Relaxed surfaces of MnB (Cmcm)

Miller indices refer to the conventional cell with roughly a = 2.9 Å, b = 7.5 Å, c = 2.9 Å. A slab's termination, or an adsorbate's site, needn't be the most stable one. Unless it was free, the lattice is the bulk crystal's, which may come from another functional.

A (111) slab with O added as an adsorbate (B16Mn16O, net moment 31.6 μB), relaxed in RPBE with the first 16 atoms held:
33
Lattice="3.0169 4.0757 0 -5.195 4.0757 0 0 0 21.1192" pbc="T T F"
Mn 1.004 1.874 6.04
B -4.152 3.808 5.964
B -0.046 3.808 5.964
Mn -0.085 5.949 6.04
B -1.035 2.439 6.483
Mn -2.122 4.322 6.543
Mn 1.984 4.322 6.543
B -2.124 6.514 6.483
B -0.076 1.627 7.915
B -1.165 5.703 7.915
Mn -4.181 3.792 8.094
Mn -0.075 3.792 8.094
Mn -2.107 2.178 8.504
Mn -3.196 6.253 8.504
B -2.12 4.354 8.663
B 1.986 4.354 8.663
B -1.144 3.529 9.95
B -2.238 7.602 9.969
Mn -0.07 1.631 10.117
Mn -1.168 5.701 10.109
Mn -3.2 4.082 10.52
Mn 0.922 4.083 10.546
B -2.11 2.173 10.682
B -3.198 6.26 10.709
B -1.157 1.412 12.059
Mn -1.175 3.556 12.076
B -2.228 5.397 12.07
Mn -2.236 7.623 12.156
Mn 0.92 1.894 12.546
Mn -0.18 6.028 12.533
B -3.24 4.064 12.651
B 0.831 4.165 12.84
O 1.565 3.33 13.688
